Relaxed structures: Fm-3m NaH(100) on Pm-3m Ca3BiN(110)

6 cells of NaH(100) on 2 of Ca3BiN(110), with [011] along [1-10]; the film is strained by +2.5% and −3.4% in the plane and +0.1% along its normal. The learned potential PET-MAD placed the film on the substrate, for up to three pairs of terminations. DFT then relaxed up to 6 Å on each side of the interface, with the rest of the substrate held and the rest of the film rigid, and the same atoms of each slab alone.

The interface (14 Bi, 42 Ca, 48 H, 14 N and 48 Na atoms), relaxed in r2SCAN+rVV10:
166
Lattice="0 6.897 0 -9.7538 0 0 0 0 56" pbc="T T F"
Ca -7.319 5.337 6.841
Ca -2.442 5.337 6.841
Ca -4.876 3.282 8.16
Ca 0.001 3.282 8.16
N -7.319 3.603 8.2
N -2.442 3.603 8.2
Bi -4.879 6.813 8.194
Bi -0.002 6.813 8.194
Ca -7.314 1.623 9.724
Ca -2.437 1.623 9.724
Ca -7.314 5.089 10.032
Ca -2.437 5.089 10.032
N -7.317 0.005 11.632
Ca -4.876 0.014 11.615
N -2.44 0.005 11.632
Ca 0.001 0.014 11.615
Bi -4.88 3.398 11.63
Bi -0.003 3.398 11.63
Ca -7.315 1.724 13.322
Ca -2.438 1.724 13.322
Ca -7.315 5.173 13.322
Ca -2.438 5.173 13.322
Bi -4.877 0 15.047
Bi 0 0 15.047
N -7.315 3.449 15.047
Ca -4.877 3.449 15.047
N -2.438 3.449 15.047
Ca 0 3.449 15.047
Ca -7.315 1.724 16.771
Ca -2.438 1.724 16.771
Ca -7.315 5.173 16.771
Ca -2.438 5.173 16.771
N -7.315 0 18.495
Ca -4.877 0 18.495
N -2.438 0 18.495
Ca 0 0 18.495
Bi -4.877 3.449 18.495
Bi 0 3.449 18.495
Ca -7.315 1.724 20.219
Ca -2.438 1.724 20.219
Ca -7.315 5.173 20.219
Ca -2.438 5.173 20.219
Bi -4.877 0 21.944
Bi 0 0 21.944
N -7.315 3.449 21.944
Ca -4.877 3.449 21.944
N -2.438 3.449 21.944
Ca 0 3.449 21.944
Ca -7.315 1.724 23.668
Ca -2.438 1.724 23.668
Ca -7.315 5.173 23.668
Ca -2.438 5.173 23.668
Ca -9.751 0.018 25.385
N -7.315 0 25.388
Ca -4.877 0.018 25.384
Bi -9.745 3.407 25.381
Bi -4.885 3.408 25.381
N -2.438 6.891 25.375
Ca -2.439 5.065 26.928
Ca -7.313 5.101 26.991
Ca -7.311 1.62 27.262
Ca -2.437 1.602 27.268
Ca -9.738 3.303 28.782
Ca -4.887 3.301 28.788
N -7.313 3.598 28.813
N -2.437 3.581 28.759
Bi -9.735 6.844 28.816
Bi -4.888 6.849 28.816
Ca -2.435 5.363 30.045
Ca -7.308 5.325 30.207
Na -0.629 0.268 32.221
Na -4.125 0.264 32.253
H -8.709 5.191 32.333
H -5.801 5.176 32.323
H -2.387 5.231 32.368
H -2.373 1.808 32.626
Na -7.248 3.353 32.626
Na -4.013 3.45 32.582
Na -0.732 3.465 32.58
Na -7.245 0.267 32.692
H -8.87 1.844 32.729
H -5.63 1.843 32.736
H -4.021 0.062 34.9
H -0.726 0.063 34.905
Na -2.367 1.768 34.896
H -3.992 3.571 34.919
H -0.753 3.573 34.916
Na -8.877 5.265 34.91
Na -5.624 5.259 34.916
Na -2.374 5.309 34.875
H -7.247 0.075 34.963
Na -8.904 1.808 34.992
Na -5.593 1.808 34.997
H -7.25 3.543 34.966
Na -7.247 0.091 37.322
Na -3.996 0.091 37.322
Na -0.744 0.091 37.322
H -8.873 1.815 37.322
H -5.621 1.815 37.322
H -2.37 1.815 37.322
Na -7.247 3.54 37.322
Na -3.996 3.54 37.322
Na -0.744 3.54 37.322
H -8.873 5.264 37.322
H -5.621 5.264 37.322
H -2.37 5.264 37.322
H -7.247 0.091 39.705
H -3.996 0.091 39.705
H -0.744 0.091 39.705
Na -8.873 1.815 39.705
Na -5.621 1.815 39.705
Na -2.37 1.815 39.705
H -7.247 3.54 39.705
H -3.996 3.54 39.705
H -0.744 3.54 39.705
Na -8.873 5.264 39.705
Na -5.621 5.264 39.705
Na -2.37 5.264 39.705
Na -7.247 0.091 42.088
Na -3.996 0.091 42.088
Na -0.744 0.091 42.088
H -8.873 1.815 42.088
H -5.621 1.815 42.088
H -2.37 1.815 42.088
Na -7.247 3.54 42.088
Na -3.996 3.54 42.088
Na -0.744 3.54 42.088
H -8.873 5.264 42.088
H -5.621 5.264 42.088
H -2.37 5.264 42.088
H -7.247 0.091 44.471
H -3.996 0.091 44.471
H -0.744 0.091 44.471
Na -8.873 1.815 44.471
Na -5.621 1.815 44.471
Na -2.37 1.815 44.471
H -7.247 3.54 44.471
H -3.996 3.54 44.471
H -0.744 3.54 44.471
Na -8.873 5.264 44.471
Na -5.621 5.264 44.471
Na -2.37 5.264 44.471
Na -7.237 0.098 46.845
Na -3.986 0.098 46.845
Na -0.734 0.098 46.845
H -8.868 1.822 46.839
H -5.617 1.822 46.839
H -2.366 1.822 46.839
Na -7.237 3.546 46.845
Na -3.986 3.546 46.845
Na -0.734 3.546 46.845
H -8.868 5.271 46.839
H -5.617 5.271 46.839
H -2.366 5.271 46.839
H -7.25 0.096 49.235
H -3.998 0.096 49.235
H -0.747 0.096 49.235
Na -8.87 1.816 49.215
Na -5.619 1.816 49.215
Na -2.368 1.816 49.215
H -7.25 3.544 49.235
H -3.998 3.544 49.235
H -0.747 3.544 49.235
Na -8.87 5.264 49.215
Na -5.619 5.264 49.215
Na -2.368 5.264 49.215

The strained slab of Fm-3m NaH(100) alone (48 H and 48 Na atoms), relaxed in r2SCAN+rVV10:
96
Lattice="0 6.897 0 -9.7538 0 0 0 0 30.24" pbc="T T F"
Na -7.231 0.095 6.806
Na -3.979 0.098 6.803
Na -0.73 0.101 6.806
H -8.858 1.821 6.792
H -5.607 1.829 6.791
H -2.355 1.827 6.795
Na -7.232 3.544 6.805
Na -3.98 3.547 6.804
Na -0.726 3.549 6.808
H -8.859 5.271 6.798
H -5.611 5.277 6.786
H -2.357 5.28 6.786
H -7.237 0.102 9.181
H -3.988 0.102 9.179
H -0.738 0.103 9.187
Na -8.864 1.827 9.18
Na -5.609 1.822 9.176
Na -2.363 1.821 9.18
H -7.237 3.549 9.183
H -3.986 3.554 9.177
H -0.735 3.552 9.179
Na -8.861 5.27 9.179
Na -5.613 5.271 9.175
Na -2.362 5.27 9.179
Na -7.24 0.099 11.541
Na -3.989 0.099 11.541
Na -0.738 0.099 11.541
H -8.866 1.823 11.541
H -5.614 1.823 11.541
H -2.363 1.823 11.541
Na -7.24 3.547 11.541
Na -3.989 3.547 11.541
Na -0.738 3.547 11.541
H -8.866 5.272 11.541
H -5.614 5.272 11.541
H -2.363 5.272 11.541
H -7.24 0.099 13.924
H -3.989 0.099 13.924
H -0.738 0.099 13.924
Na -8.866 1.823 13.924
Na -5.614 1.823 13.924
Na -2.363 1.823 13.924
H -7.24 3.547 13.924
H -3.989 3.547 13.924
H -0.738 3.547 13.924
Na -8.866 5.272 13.924
Na -5.614 5.272 13.924
Na -2.363 5.272 13.924
Na -7.24 0.099 16.307
Na -3.989 0.099 16.307
Na -0.738 0.099 16.307
H -8.866 1.823 16.307
H -5.614 1.823 16.307
H -2.363 1.823 16.307
Na -7.24 3.547 16.307
Na -3.989 3.547 16.307
Na -0.738 3.547 16.307
H -8.866 5.272 16.307
H -5.614 5.272 16.307
H -2.363 5.272 16.307
H -7.24 0.099 18.69
H -3.989 0.099 18.69
H -0.738 0.099 18.69
Na -8.866 1.823 18.69
Na -5.614 1.823 18.69
Na -2.363 1.823 18.69
H -7.24 3.547 18.69
H -3.989 3.547 18.69
H -0.738 3.547 18.69
Na -8.866 5.272 18.69
Na -5.614 5.272 18.69
Na -2.363 5.272 18.69
Na -7.23 0.105 21.064
Na -3.979 0.105 21.064
Na -0.728 0.105 21.064
H -8.861 1.83 21.058
H -5.61 1.83 21.058
H -2.359 1.83 21.058
Na -7.23 3.554 21.064
Na -3.979 3.554 21.064
Na -0.728 3.554 21.064
H -8.861 5.279 21.058
H -5.61 5.279 21.058
H -2.359 5.279 21.058
Na -8.863 1.824 23.434
Na -5.612 1.824 23.434
Na -2.361 1.824 23.434
Na -8.863 5.272 23.434
Na -5.612 5.272 23.434
Na -2.361 5.272 23.434
H -7.243 0.104 23.454
H -3.992 0.104 23.454
H -0.74 0.104 23.454
H -7.243 3.552 23.454
H -3.992 3.552 23.454
H -0.74 3.552 23.454
